Relaxed structures from a DFT study of an adlayer of NH2 on W(110)

They can include metastable forms and reference structures, such as a clean host or a free molecule. Learned potentials proposed many of the starting structures, and made any amorphous part.

A slab (H24N12W64), relaxed in rev-vdW-DF2 with the first 32 atoms held:
100
Lattice="10.9878 0 0 -3.6626 10.3594 0 0 0 22.5" pbc="T T F"
W 0 0 6
W 2.747 0 6
W 5.494 0 6
W 8.241 0 6
W -0.916 2.59 6
W 1.831 2.59 6
W 4.578 2.59 6
W 7.325 2.59 6
W -1.831 5.18 6
W 0.916 5.18 6
W 3.663 5.18 6
W 6.41 5.18 6
W -2.747 7.769 6
W 0 7.769 6
W 2.747 7.769 6
W 5.494 7.769 6
W 0.916 1.295 8.243
W 3.663 1.295 8.243
W 6.41 1.295 8.243
W 9.156 1.295 8.243
W 0 3.885 8.243
W 2.747 3.885 8.243
W 5.494 3.885 8.243
W 8.241 3.885 8.243
W -0.916 6.475 8.243
W 1.831 6.475 8.243
W 4.578 6.475 8.243
W 7.325 6.475 8.243
W -1.831 9.064 8.243
W 0.916 9.064 8.243
W 3.663 9.064 8.243
W 6.41 9.064 8.243
W 5.494 0.006 10.505
W 8.229 0.018 10.476
W -0.914 2.593 10.455
W 1.83 2.587 10.455
W 4.575 2.592 10.506
W 7.328 2.587 10.506
W 0.92 5.184 10.491
W 3.674 5.162 10.476
W 6.409 5.173 10.505
W 9.146 5.191 10.475
W -2.735 7.757 10.519
W -0.012 7.782 10.518
W 2.741 7.781 10.46
W 5.5 7.758 10.46
W -0.906 10.349 10.475
W 7.321 10.355 10.491
W 0.941 1.27 12.619
W 3.628 1.339 12.633
W 8.275 3.841 12.633
W -0.026 3.909 12.619
W 1.86 6.437 12.623
W 4.556 6.54 12.635
W 3.685 9 12.635
W 6.38 9.102 12.623
W 7.322 6.477 12.736
W 0.919 9.062 12.736
W 6.399 1.294 12.767
W 9.149 1.303 12.782
W 2.754 3.876 12.782
W 5.505 3.886 12.768
W -0.92 6.417 12.783
W -1.827 9.122 12.783
N 7.804 1.12 14.45
N 4.881 1.256 14.391
N -0.354 1.42 14.382
N 1.27 3.761 14.382
N 7.022 3.924 14.391
N 4.1 4.06 14.449
N 8.728 6.324 14.45
N 0.61 6.516 14.387
N 5.757 6.629 14.393
N 2.484 8.91 14.393
N 7.631 9.023 14.387
N -0.487 9.215 14.45
H 7.931 0.216 14.916
H -0.485 2.319 14.857
H 1.402 2.862 14.857
H 3.971 4.965 14.915
H 8.861 5.427 14.931
H 5.664 7.528 14.877
H 2.577 8.011 14.877
H -0.62 10.112 14.931
H 4.875 0.414 14.971
H 4.986 2.043 15.036
H 6.917 3.136 15.036
H 7.028 4.766 14.972
H 0.46 5.732 15.025
H 0.642 7.357 14.966
H 7.598 8.181 14.966
H -3.208 9.806 15.024
H 10.467 0.688 15.078
H 1.438 4.493 15.078
H 5.739 5.885 15.1
H 2.501 9.655 15.1
H 7.907 1.844 15.171
H 3.997 3.337 15.171
H -2.174 7.059 15.164
H -0.572 8.48 15.165

A slab (H24N12W64), relaxed in rev-vdW-DF2 with the first 32 atoms held:
100
Lattice="10.9878 0 0 -3.6626 10.3594 0 0 0 22.5" pbc="T T F"
W 0 0 6
W 2.747 0 6
W 5.494 0 6
W 8.241 0 6
W -0.916 2.59 6
W 1.831 2.59 6
W 4.578 2.59 6
W 7.325 2.59 6
W -1.831 5.18 6
W 0.916 5.18 6
W 3.663 5.18 6
W 6.41 5.18 6
W -2.747 7.769 6
W 0 7.769 6
W 2.747 7.769 6
W 5.494 7.769 6
W 0.916 1.295 8.243
W 3.663 1.295 8.243
W 6.41 1.295 8.243
W 9.156 1.295 8.243
W 0 3.885 8.243
W 2.747 3.885 8.243
W 5.494 3.885 8.243
W 8.241 3.885 8.243
W -0.916 6.475 8.243
W 1.831 6.475 8.243
W 4.578 6.475 8.243
W 7.325 6.475 8.243
W -1.831 9.064 8.243
W 0.916 9.064 8.243
W 3.663 9.064 8.243
W 6.41 9.064 8.243
W 8.216 0.027 10.474
W 10.983 0.009 10.459
W 1.823 2.603 10.46
W 4.583 2.579 10.458
W 7.337 2.583 10.523
W 10.06 2.602 10.519
W 0.907 5.191 10.506
W 3.655 5.195 10.461
W 6.403 5.181 10.501
W 9.154 5.173 10.523
W -2.726 7.741 10.461
W 0.012 7.754 10.507
W 2.752 7.771 10.502
W 5.506 7.769 10.459
W -0.91 10.341 10.464
W 1.831 10.354 10.504
W 6.403 9.069 12.525
W 0.925 1.217 12.632
W 3.649 1.36 12.624
W 2.765 3.815 12.627
W 5.465 3.938 12.63
W 3.662 9.031 12.64
W -1.812 9.117 12.639
W 6.398 1.305 12.744
W -0.911 6.489 12.746
W 9.152 1.2 12.79
W -0.005 3.844 12.752
W 8.233 3.899 12.762
W 1.836 6.45 12.752
W 4.578 6.493 12.774
W 7.338 6.559 12.771
W 0.92 9.076 12.751
N -0.263 1.064 14.41
N 4.836 1.45 14.393
N 1.563 3.674 14.388
N 9.611 3.835 14.445
N 6.691 3.918 14.39
N 3.235 6.241 14.411
N 0.464 6.449 14.41
N -2.3 6.668 14.415
N 5.931 6.785 14.412
N 2.412 9.075 14.413
N -0.607 9.245 14.414
N 7.796 1.163 14.452
H 5.84 7.713 14.842
H 10.793 0.156 14.881
H 4.74 2.345 14.884
H 1.652 2.768 14.858
H 3.372 5.331 14.863
H -2.416 7.561 14.906
H -0.707 10.15 14.886
H 7.913 0.276 14.957
H 6.673 3.092 14.994
H 6.751 4.723 15.018
H 0.441 5.634 15.029
H 0.492 7.26 15.034
H 2.335 8.276 15.048
H 2.424 9.908 15.009
H 4.811 0.7 15.094
H -0.245 1.79 15.139
H 9.579 3.011 15.053
H 1.576 4.401 15.114
H -1.334 4.637 15.082
H 8.615 5.933 15.132
H 3.307 6.951 15.149
H -0.637 8.515 15.137
H 7.871 1.911 15.154
H 5.901 6.107 15.189

A slab (H24N12W64), relaxed in rev-vdW-DF2 with the first 32 atoms held:
100
Lattice="10.9878 0 0 -3.6626 10.3594 0 0 0 22.5" pbc="T T F"
W 0 0 6
W 2.747 0 6
W 5.494 0 6
W 8.241 0 6
W -0.916 2.59 6
W 1.831 2.59 6
W 4.578 2.59 6
W 7.325 2.59 6
W -1.831 5.18 6
W 0.916 5.18 6
W 3.663 5.18 6
W 6.41 5.18 6
W -2.747 7.769 6
W 0 7.769 6
W 2.747 7.769 6
W 5.494 7.769 6
W 0.916 1.295 8.243
W 3.663 1.295 8.243
W 6.41 1.295 8.243
W 9.156 1.295 8.243
W 0 3.885 8.243
W 2.747 3.885 8.243
W 5.494 3.885 8.243
W 8.241 3.885 8.243
W -0.916 6.475 8.243
W 1.831 6.475 8.243
W 4.578 6.475 8.243
W 7.325 6.475 8.243
W -1.831 9.064 8.243
W 0.916 9.064 8.243
W 3.663 9.064 8.243
W 6.41 9.064 8.243
W 5.49 0.004 10.502
W 8.229 0.014 10.472
W 10.986 0 10.489
W 1.819 2.598 10.461
W 4.575 2.591 10.5
W 7.327 2.588 10.522
W 10.063 2.601 10.507
W -1.816 5.173 10.473
W 0.934 5.171 10.497
W 3.678 5.171 10.474
W 6.422 5.162 10.5
W -0.013 7.782 10.504
W 2.738 7.779 10.468
W 5.488 7.77 10.455
W 8.239 7.764 10.466
W -0.906 10.344 10.477
W 0.942 1.25 12.624
W 3.623 1.339 12.63
W 1.853 6.435 12.636
W -0.934 6.517 12.64
W 7.353 6.453 12.625
W 4.565 6.552 12.641
W 3.677 9.004 12.634
W 6.384 9.089 12.615
W 0.003 3.887 12.736
W 0.923 9.056 12.746
W 9.14 1.241 12.778
W 6.405 1.283 12.753
W 2.755 3.882 12.766
W 5.499 3.898 12.764
W 8.252 3.928 12.768
W -1.834 9.061 12.781
N 5.903 6.603 14.346
N -0.324 1.309 14.384
N 4.875 1.283 14.386
N 1.404 3.69 14.407
N 6.882 3.88 14.423
N -1.376 4.075 14.411
N 4.098 4.104 14.415
N 0.474 6.477 14.354
N 2.464 8.907 14.394
N 7.667 8.91 14.384
N -0.488 9.216 14.446
N 7.801 1.103 14.451
H 5.808 7.499 14.835
H 7.919 0.196 14.917
H 1.554 2.786 14.868
H -1.512 4.978 14.882
H 3.962 5.012 14.871
H 2.556 8.009 14.881
H 7.784 8.006 14.855
H -0.631 10.117 14.917
H 4.872 0.447 14.974
H 10.508 0.514 15.006
H -0.306 2.14 14.979
H 4.968 2.075 15.026
H 6.847 3.065 15.041
H 6.97 4.693 15.038
H 0.415 5.662 14.969
H 5.81 5.855 15.041
H 0.551 7.296 14.96
H 9.551 3.352 15.141
H 1.485 4.414 15.13
H -3.154 9.634 15.091
H 2.472 9.65 15.103
H 7.89 1.82 15.185
H 4.016 3.391 15.151
H -0.598 8.483 15.156

A slab (H28N14W64), relaxed in rev-vdW-DF2 with the first 32 atoms held:
106
Lattice="10.9878 0 0 -3.6626 10.3594 0 0 0 22.5" pbc="T T F"
W 0 0 6
W 2.747 0 6
W 5.494 0 6
W 8.241 0 6
W -0.916 2.59 6
W 1.831 2.59 6
W 4.578 2.59 6
W 7.325 2.59 6
W -1.831 5.18 6
W 0.916 5.18 6
W 3.663 5.18 6
W 6.41 5.18 6
W -2.747 7.769 6
W 0 7.769 6
W 2.747 7.769 6
W 5.494 7.769 6
W 0.916 1.295 8.243
W 3.663 1.295 8.243
W 6.41 1.295 8.243
W 9.156 1.295 8.243
W 0 3.885 8.243
W 2.747 3.885 8.243
W 5.494 3.885 8.243
W 8.241 3.885 8.243
W -0.916 6.475 8.243
W 1.831 6.475 8.243
W 4.578 6.475 8.243
W 7.325 6.475 8.243
W -1.831 9.064 8.243
W 0.916 9.064 8.243
W 3.663 9.064 8.243
W 6.41 9.064 8.243
W 5.486 0.012 10.449
W -0.908 2.578 10.449
W 9.149 5.192 10.449
W 2.755 7.757 10.449
W 2.736 0.012 10.493
W 1.842 2.578 10.492
W 4.582 2.595 10.51
W 7.327 2.592 10.486
W 0.914 5.177 10.486
W 3.659 5.175 10.51
W 6.398 5.191 10.493
W -2.744 7.774 10.51
W 0.002 7.772 10.486
W 5.505 7.758 10.492
W 4.577 10.357 10.486
W 7.322 10.355 10.51
W 8.265 3.847 12.603
W -0.025 3.919 12.602
W 0.94 9.027 12.603
W 3.637 9.098 12.602
W 0.908 1.312 12.721
W 3.668 1.274 12.721
W 2.747 3.887 12.749
W 5.493 3.879 12.75
W 4.571 6.492 12.72
W 7.331 6.454 12.721
W -1.832 9.059 12.75
W 6.409 9.067 12.749
W 6.404 1.257 12.751
W 9.16 1.33 12.751
W -0.921 6.437 12.751
W 1.835 6.509 12.751
N 5.06 1.09 14.397
N 2.289 1.289 14.381
N 7.783 1.291 14.399
N -0.482 1.49 14.396
N 1.232 3.866 14.362
N 4.12 3.879 14.441
N 7.01 3.895 14.362
N 8.722 6.27 14.397
N 0.458 6.469 14.399
N 5.951 6.47 14.381
N 3.18 6.669 14.396
N 4.894 9.046 14.362
N -0.315 9.073 14.362
N 7.783 9.059 14.441
H 5.213 0.188 14.862
H -0.635 2.392 14.863
H 1.157 3.034 14.95
H 8.876 5.368 14.862
H 3.027 7.571 14.864
H 2.196 0.481 15.002
H 7.611 0.488 15.008
H 2.382 2.095 15.005
H 7.955 2.092 15.01
H 6.832 3.112 14.995
H 1.41 4.646 14.998
H 7.084 4.725 14.952
H 0.287 5.666 15.007
H 5.858 5.663 15.003
H 0.631 7.269 15.011
H 6.044 7.276 15.004
H 4.819 8.215 14.95
H -0.491 8.289 14.993
H 5.071 9.827 14.997
H -0.24 9.902 14.954
H 10.437 0.77 15.128
H 5.129 1.809 15.13
H 4.088 3.068 15.066
H 4.153 4.688 15.07
H 3.113 5.949 15.128
H -2.196 6.989 15.13
H 7.75 8.248 15.067
H -3.173 9.869 15.069

A slab (H28N14W64), relaxed in rev-vdW-DF2 with the first 32 atoms held:
106
Lattice="10.9878 0 0 -3.6626 10.3594 0 0 0 22.5" pbc="T T F"
W 0 0 6
W 2.747 0 6
W 5.494 0 6
W 8.241 0 6
W -0.916 2.59 6
W 1.831 2.59 6
W 4.578 2.59 6
W 7.325 2.59 6
W -1.831 5.18 6
W 0.916 5.18 6
W 3.663 5.18 6
W 6.41 5.18 6
W -2.747 7.769 6
W 0 7.769 6
W 2.747 7.769 6
W 5.494 7.769 6
W 0.916 1.295 8.243
W 3.663 1.295 8.243
W 6.41 1.295 8.243
W 9.156 1.295 8.243
W 0 3.885 8.243
W 2.747 3.885 8.243
W 5.494 3.885 8.243
W 8.241 3.885 8.243
W -0.916 6.475 8.243
W 1.831 6.475 8.243
W 4.578 6.475 8.243
W 7.325 6.475 8.243
W -1.831 9.064 8.243
W 0.916 9.064 8.243
W 3.663 9.064 8.243
W 6.41 9.064 8.243
W 1.82 2.599 10.448
W 5.505 7.76 10.448
W 0 0 10.474
W 5.494 0 10.491
W 8.232 0.015 10.463
W 4.574 2.589 10.482
W 7.324 2.589 10.508
W 10.061 2.603 10.493
W -1.831 5.18 10.495
W 0.92 5.184 10.497
W 3.663 5.18 10.497
W 6.405 5.176 10.497
W -2.736 7.757 10.493
W 0.001 7.77 10.508
W 2.751 7.77 10.482
W -0.907 10.344 10.463
W 0.932 1.249 12.604
W 3.63 1.331 12.605
W 3.695 9.026 12.605
W 6.393 9.109 12.604
W 6.401 1.288 12.735
W 2.745 3.84 12.741
W 0.002 3.868 12.716
W 5.495 3.874 12.749
W 8.233 3.884 12.733
W -0.908 6.474 12.733
W 1.829 6.484 12.749
W 4.579 6.518 12.741
W 7.322 6.489 12.716
W 0.923 9.069 12.735
W 9.148 1.245 12.76
W -1.824 9.112 12.76
N 7.809 1.132 14.436
N -0.317 1.307 14.372
N 4.878 1.251 14.365
N 1.398 3.685 14.39
N 4.116 3.879 14.396
N 6.866 3.902 14.404
N 9.611 3.863 14.378
N -2.287 6.49 14.379
N 0.458 6.454 14.404
N 3.209 6.473 14.396
N 5.926 6.671 14.39
N 7.642 9.046 14.371
N 2.448 9.103 14.365
N -0.484 9.224 14.437
H 1.551 2.78 14.85
H 5.772 7.576 14.85
H 7.954 0.231 14.907
H 4.815 0.407 14.937
H 2.51 9.945 14.939
H -0.63 10.125 14.908
H 10.451 0.524 14.988
H 5.051 2.022 15.013
H -0.231 2.133 14.965
H 9.51 3.049 14.989
H 3.954 3.071 14.999
H 6.826 3.093 15.031
H -1.279 4.66 15.012
H 4.237 4.677 15.025
H 6.894 4.715 15.027
H 0.43 5.641 15.026
H 3.09 5.673 15.021
H 8.604 5.691 15.01
H -2.185 7.302 14.992
H 0.498 7.262 15.032
H 3.37 7.279 15.003
H 7.557 8.219 14.962
H 2.275 8.33 15.012
H -3.127 9.827 14.991
H 1.462 4.399 15.129
H 5.861 5.957 15.129
H 7.885 1.855 15.166
H -0.561 8.501 15.166

A slab (H28N14W64), relaxed in rev-vdW-DF2 with the first 32 atoms held:
106
Lattice="10.9878 0 0 -3.6626 10.3594 0 0 0 22.5" pbc="T T F"
W 0 0 6
W 2.747 0 6
W 5.494 0 6
W 8.241 0 6
W -0.916 2.59 6
W 1.831 2.59 6
W 4.578 2.59 6
W 7.325 2.59 6
W -1.831 5.18 6
W 0.916 5.18 6
W 3.663 5.18 6
W 6.41 5.18 6
W -2.747 7.769 6
W 0 7.769 6
W 2.747 7.769 6
W 5.494 7.769 6
W 0.916 1.295 8.243
W 3.663 1.295 8.243
W 6.41 1.295 8.243
W 9.156 1.295 8.243
W 0 3.885 8.243
W 2.747 3.885 8.243
W 5.494 3.885 8.243
W 8.241 3.885 8.243
W -0.916 6.475 8.243
W 1.831 6.475 8.243
W 4.578 6.475 8.243
W 7.325 6.475 8.243
W -1.831 9.064 8.243
W 0.916 9.064 8.243
W 3.663 9.064 8.243
W 6.41 9.064 8.243
W 1.827 2.604 10.449
W 4.583 2.576 10.449
W 0.006 0.003 10.478
W 8.244 0.002 10.501
W 7.335 2.573 10.5
W 10.063 2.607 10.5
W 0.905 5.195 10.495
W 3.649 5.193 10.452
W 6.404 5.176 10.478
W 9.154 5.178 10.501
W -0.001 7.769 10.501
W 2.747 7.771 10.501
W 5.497 7.771 10.493
W 8.237 7.768 10.493
W -0.902 10.346 10.452
W 1.842 10.344 10.495
W 0.947 1.251 12.594
W 3.65 1.36 12.613
W 2.76 3.817 12.613
W 5.462 3.926 12.593
W 6.406 1.309 12.731
W 9.165 1.289 12.743
W 0.003 3.868 12.731
W 8.232 3.888 12.743
W 4.566 6.436 12.739
W -0.916 6.471 12.735
W 1.83 6.451 12.73
W 7.328 6.463 12.738
W -1.82 9.1 12.739
W 0.915 9.086 12.729
W 3.662 9.065 12.736
W 6.406 9.073 12.739
N -0.294 1.343 14.361
N 7.79 1.286 14.427
N 4.841 1.468 14.382
N 1.567 3.706 14.382
N 6.705 3.828 14.36
N 9.607 3.885 14.427
N 3.219 6.254 14.39
N 5.945 6.438 14.387
N -2.286 6.503 14.391
N 0.463 6.475 14.396
N 5.033 9.027 14.391
N -3.198 9.091 14.387
N 2.283 9.06 14.395
N -0.474 9.281 14.391
H 4.722 2.375 14.848
H 1.683 2.8 14.849
H -0.188 2.185 14.928
H 6.598 2.985 14.925
H 3.346 5.346 14.852
H -0.603 10.19 14.851
H 7.671 0.482 15.049
H 10.529 0.578 15.018
H 9.527 3.074 15.047
H 6.869 4.592 15.02
H 5.76 5.618 14.967
H 0.455 5.661 15.018
H 8.601 5.705 15.022
H 6.041 7.222 15.038
H -2.153 7.312 15.003
H 0.497 7.285 15.022
H 4.902 8.216 15
H 2.248 8.251 15.023
H 7.693 8.304 15.034
H 5.134 9.822 15.025
H -3.016 9.909 14.973
H 2.288 9.874 15.017
H 4.808 0.738 15.104
H 7.871 2.094 15.05
H 1.6 4.436 15.105
H -1.262 4.686 15.052
H 3.254 6.963 15.137
H -0.509 8.572 15.138

A slab (H28N14W64), relaxed in rev-vdW-DF2 with the first 32 atoms held:
106
Lattice="10.9878 0 0 -3.6626 10.3594 0 0 0 22.5" pbc="T T F"
W 0 0 6
W 2.747 0 6
W 5.494 0 6
W 8.241 0 6
W -0.916 2.59 6
W 1.831 2.59 6
W 4.578 2.59 6
W 7.325 2.59 6
W -1.831 5.18 6
W 0.916 5.18 6
W 3.663 5.18 6
W 6.41 5.18 6
W -2.747 7.769 6
W 0 7.769 6
W 2.747 7.769 6
W 5.494 7.769 6
W 0.916 1.295 8.243
W 3.663 1.295 8.243
W 6.41 1.295 8.243
W 9.156 1.295 8.243
W 0 3.885 8.243
W 2.747 3.885 8.243
W 5.494 3.885 8.243
W 8.241 3.885 8.243
W -0.916 6.475 8.243
W 1.831 6.475 8.243
W 4.578 6.475 8.243
W 7.325 6.475 8.243
W -1.831 9.064 8.243
W 0.916 9.064 8.243
W 3.663 9.064 8.243
W 6.41 9.064 8.243
W 5.487 0.004 10.501
W 8.232 0.014 10.491
W 10.977 0.01 10.455
W -0.911 2.591 10.49
W 1.85 2.579 10.469
W 4.57 2.592 10.474
W 7.334 2.58 10.49
W 0.92 5.178 10.48
W 3.645 5.195 10.468
W 6.411 5.18 10.491
W 9.148 5.187 10.5
W -2.736 7.755 10.451
W 0.015 7.752 10.493
W 2.755 7.779 10.508
W 5.496 7.771 10.488
W -0.922 10.351 10.485
W 0.003 3.812 12.61
W 5.499 3.951 12.598
W 6.445 9.02 12.607
W -1.856 9.076 12.597
W 3.654 1.33 12.734
W 6.401 1.325 12.713
W 9.149 1.282 12.734
W 1.835 6.441 12.734
W -0.916 6.462 12.715
W 0.918 9.073 12.741
W 3.659 9.093 12.728
W 0.904 1.282 12.754
W 2.736 3.89 12.758
W 8.246 3.877 12.751
W 4.581 6.451 12.761
W 7.337 6.514 12.762
N 5.191 9.073 14.349
N 10.547 1.129 14.403
N 2.254 1.236 14.368
N 7.77 1.267 14.386
N 4.988 1.566 14.369
N -1.252 3.891 14.399
N 6.766 3.867 14.386
N 0.49 6.234 14.374
N 5.965 6.45 14.411
N 3.228 6.526 14.372
N -2.296 6.661 14.402
N -0.571 8.967 14.354
N 2.26 9.162 14.426
H 4.843 2.477 14.815
H 0.635 5.33 14.833
H 10.714 0.231 14.871
H 2.289 2.122 14.897
N 2.733 3.893 14.894
H 3.168 5.636 14.9
H -2.427 7.563 14.874
H -0.575 8.116 14.918
H 7.681 0.448 14.992
H 2.112 0.454 15.009
H 7.88 2.061 15.022
H 6.677 3.031 14.966
H 9.637 3.101 15.042
H 6.949 4.643 15.028
H -1.215 4.728 14.987
H 5.778 5.632 14.992
H 6.125 7.232 15.049
H 3.303 7.304 15.032
H 5.03 8.278 14.97
H -0.417 9.739 15.01
H 5.271 9.893 14.952
H 2.261 10.002 15.008
H 4.88 0.871 15.12
H -0.321 1.859 15.114
H 8.628 5.934 15.126
H 0.571 6.942 15.117
H 2.159 8.382 15.084
H 3.552 3.798 15.501
H 1.901 3.925 15.489

A slab (H32N16W64), relaxed in rev-vdW-DF2 with the first 32 atoms held:
112
Lattice="10.9878 0 0 -3.6626 10.3594 0 0 0 22.5" pbc="T T F"
W 0 0 6
W 2.747 0 6
W 5.494 0 6
W 8.241 0 6
W -0.916 2.59 6
W 1.831 2.59 6
W 4.578 2.59 6
W 7.325 2.59 6
W -1.831 5.18 6
W 0.916 5.18 6
W 3.663 5.18 6
W 6.41 5.18 6
W -2.747 7.769 6
W 0 7.769 6
W 2.747 7.769 6
W 5.494 7.769 6
W 0.916 1.295 8.243
W 3.663 1.295 8.243
W 6.41 1.295 8.243
W 9.156 1.295 8.243
W 0 3.885 8.243
W 2.747 3.885 8.243
W 5.494 3.885 8.243
W 8.241 3.885 8.243
W -0.916 6.475 8.243
W 1.831 6.475 8.243
W 4.578 6.475 8.243
W 7.325 6.475 8.243
W -1.831 9.064 8.243
W 0.916 9.064 8.243
W 3.663 9.064 8.243
W 6.41 9.064 8.243
W 0 0 10.48
W 2.747 0 10.48
W 5.494 0 10.48
W 8.241 0 10.48
W -0.916 2.59 10.48
W 1.831 2.59 10.48
W 4.578 2.59 10.48
W 7.325 2.59 10.48
W -1.831 5.18 10.48
W 0.915 5.18 10.48
W 3.662 5.18 10.48
W 6.409 5.18 10.48
W -2.747 7.77 10.48
W 0 7.77 10.48
W 2.747 7.77 10.48
W 5.494 7.77 10.48
W 0.915 1.295 12.71
W 3.662 1.295 12.71
W 6.409 1.295 12.71
W 9.156 1.295 12.71
W -0.001 3.885 12.71
W 2.746 3.885 12.71
W 5.493 3.885 12.71
W 8.24 3.885 12.71
W -0.916 6.475 12.71
W 1.831 6.475 12.71
W 4.578 6.475 12.71
W 7.325 6.475 12.71
W -1.832 9.064 12.71
W 0.915 9.064 12.71
W 3.662 9.064 12.71
W 6.409 9.064 12.71
N 1.372 0 14.369
N 4.119 0 14.369
N 6.866 0 14.369
N 9.613 0 14.369
N 0.458 2.59 14.369
N 3.205 2.59 14.369
N 5.951 2.59 14.369
N 8.698 2.59 14.369
N -0.459 5.179 14.369
N 2.288 5.179 14.369
N 5.035 5.179 14.369
N 7.782 5.179 14.369
N -1.373 7.77 14.369
N 1.374 7.769 14.369
N 4.121 7.769 14.369
N 6.867 7.769 14.369
H 2.092 0.367 14.997
H 4.839 0.367 14.997
H 7.586 0.367 14.997
H 10.333 0.367 14.997
H -0.262 2.223 14.997
H 2.485 2.223 14.997
H 5.232 2.223 14.997
H 7.978 2.222 14.997
H 1.178 2.957 14.997
H 3.924 2.957 14.997
H 6.671 2.957 14.997
H 9.418 2.957 14.997
H -1.18 4.812 14.996
H 1.567 4.812 14.996
H 4.314 4.812 14.996
H 7.061 4.812 14.996
H 0.26 5.547 14.998
H 3.007 5.547 14.997
H 5.754 5.547 14.998
H 8.501 5.547 14.997
H -2.093 7.402 14.997
H 0.654 7.402 14.997
H 3.401 7.402 14.997
H 6.148 7.402 14.997
H -0.653 8.137 14.997
H 2.094 8.137 14.996
H 4.841 8.137 14.997
H 7.588 8.137 14.997
H -3.011 9.992 14.996
H -0.264 9.992 14.996
H 2.483 9.992 14.996
H 5.23 9.992 14.996

A slab (H32N16W64), relaxed in rev-vdW-DF2 with the first 32 atoms held:
112
Lattice="10.9878 0 0 -3.6626 10.3594 0 0 0 22.5" pbc="T T F"
W 0 0 6
W 2.747 0 6
W 5.494 0 6
W 8.241 0 6
W -0.916 2.59 6
W 1.831 2.59 6
W 4.578 2.59 6
W 7.325 2.59 6
W -1.831 5.18 6
W 0.916 5.18 6
W 3.663 5.18 6
W 6.41 5.18 6
W -2.747 7.769 6
W 0 7.769 6
W 2.747 7.769 6
W 5.494 7.769 6
W 0.916 1.295 8.243
W 3.663 1.295 8.243
W 6.41 1.295 8.243
W 9.156 1.295 8.243
W 0 3.885 8.243
W 2.747 3.885 8.243
W 5.494 3.885 8.243
W 8.241 3.885 8.243
W -0.916 6.475 8.243
W 1.831 6.475 8.243
W 4.578 6.475 8.243
W 7.325 6.475 8.243
W -1.831 9.064 8.243
W 0.916 9.064 8.243
W 3.663 9.064 8.243
W 6.41 9.064 8.243
W -0.001 0 10.486
W 2.744 0 10.478
W 5.494 0.001 10.48
W 8.241 -0.001 10.484
W -0.902 2.588 10.464
W 1.831 2.591 10.479
W 4.579 2.587 10.485
W 7.321 2.587 10.461
W 0.914 5.181 10.482
W 3.665 5.176 10.491
W 6.398 5.201 10.478
W 9.147 5.19 10.47
W 0.002 7.774 10.475
W 2.757 7.768 10.481
W 5.505 7.764 10.504
W 8.235 7.768 10.501
W 8.185 3.829 12.555
W 0.911 1.299 12.709
W 3.649 1.292 12.71
W 6.416 1.28 12.726
W 9.145 1.308 12.713
W -0.03 3.874 12.69
W 2.725 3.882 12.708
W 5.502 3.877 12.71
W -0.93 6.48 12.691
W 1.842 6.483 12.702
W 4.607 6.469 12.739
W -1.822 9.08 12.711
W 0.924 9.065 12.701
W 3.67 9.057 12.723
W 6.405 9.088 12.723
W 7.353 6.419 12.881
N -0.625 5.16 14.321
N 1.362 0.015 14.374
N 9.584 0.048 14.385
N 0.449 2.598 14.363
N 3.207 2.595 14.364
N 5.96 2.579 14.37
N 8.678 2.726 14.354
N 5.01 5.13 14.357
N 2.209 5.167 14.359
N -1.325 7.783 14.359
N 1.4 7.766 14.362
N 4.153 7.758 14.391
N 6.922 7.887 14.389
N 3.182 10.343 14.384
N 0.445 10.357 14.363
H -1.554 5.134 14.773
H 9.432 3.123 14.918
H 5.895 5.306 14.879
N 7.615 5.543 14.877
H 2.073 0.395 15.005
H 4.816 0.368 15.002
H 7.545 0.367 15.023
H 10.309 0.397 15.017
H 2.488 2.243 15.001
H 5.236 2.226 15.001
H -0.284 2.254 14.987
H 8.033 2.277 15.012
H 1.166 2.978 14.987
H 3.93 2.979 14.977
H 6.671 2.972 14.987
H 4.302 4.822 15.029
H 1.435 4.866 14.956
H 2.927 5.485 15.016
H -2.001 7.354 14.996
H 0.703 7.356 14.99
H 3.446 7.364 15.018
H 6.227 7.508 15.039
H -0.58 8.142 14.957
H 2.135 8.116 14.981
H 4.871 8.122 15.022
H 7.684 8.229 14.98
H -3.031 10.025 14.998
H -0.287 9.991 14.976
H 2.453 9.973 14.998
H 5.207 10.018 15.005
H 7.766 4.567 15.142
H 0.025 5.476 15.053
H 7.705 6.121 15.724
